Relaxed crystal structures

Sr2CdAs2 (Cmc21), relaxed in PBE:
{"group": "Cmc2_1", "cell": {"a": 4.484, "b": 17.048, "c": 7.706}, "sites": [["Sr", "4a", 0, 0.0349, 0], ["Sr", "4a", 0, 0.2028, 0.347], ["Cd", "4a", 0, 0.4041, 0.1574], ["As", "4a", 0, 0.1759, 0.7505], ["As", "4a", 0, 0.4369, 0.7948]]}

Sr3AsN (Pnma), relaxed in PBE:
{"group": "Pnma", "cell": {"a": 7.292, "b": 10.226, "c": 7.179}, "sites": [["As", "4c", 0.0396, 0.25, 0.9914], ["N", "4b", 0, 0, 0.5], ["Sr", "4c", 0.4816, 0.25, 0.0667], ["Sr", "8d", 0.2915, 0.0353, 0.7082]]}

Sr2ZnAs2 (Pmmn), relaxed in PBE:
{"group": "Pmmn", "origin": 2, "cell": {"a": 4.34, "b": 8.114, "c": 7.835}, "sites": [["Sr", "4e", 0.25, 0.0056, 0.7234], ["Zn", "2a", 0.25, 0.25, 0.0887], ["As", "2a", 0.25, 0.25, 0.4018], ["As", "2b", 0.25, 0.75, 0.0784]]}

KSr3VAs4 (R3m), relaxed in PBE:
{"group": "R3m", "cell": {"a": 9.305, "c": 10.824}, "sites": [["V", "3a", 0, 0, 0], ["As", "3a", 0, 0, 0.2357], ["As", "9b", 0.8609, 0.1391, 0.9335], ["Sr", "9b", 0.1821, 0.8179, 0.105], ["K", "3a", 0, 0, 0.7094]]}

SrIrAs (P213), relaxed in PBE:
{"group": "P2_13", "cell": {"a": 6.587}, "sites": [["Sr", "4a", 0.1241, 0.1241, 0.1241], ["Ir", "4a", 0.4142, 0.4142, 0.4142], ["As", "4a", 0.8346, 0.8346, 0.8346]]}

Sr2BeAs2 (Ibam), relaxed in PBE:
{"group": "Ibam", "cell": {"a": 12.65, "b": 6.48, "c": 6.174}, "sites": [["Be", "4a", 0, 0, 0.25], ["As", "8j", 0.1059, 0.1946, 0], ["Sr", "8j", 0.3616, 0.198, 0]]}

Sr2PtZnAs2 (Pmmn), relaxed in PBE:
{"group": "Pmmn", "origin": 2, "cell": {"a": 4.384, "b": 8.771, "c": 7.584}, "sites": [["Sr", "4e", 0.25, 0.0073, 0.7311], ["Zn", "2a", 0.25, 0.25, 0.0854], ["As", "2a", 0.25, 0.25, 0.4085], ["As", "2b", 0.25, 0.75, 0.0846], ["Pt", "2b", 0.25, 0.75, 0.4199]]}

SrCuAs (P63/mmc), relaxed in PBE:
{"group": "P6_3/mmc", "cell": {"a": 4.278, "c": 8.624}, "sites": [["Sr", "2a", 0, 0, 0], ["Cu", "2c", "1/3", "2/3", 0.25], ["As", "2d", "1/3", "2/3", 0.75]]}
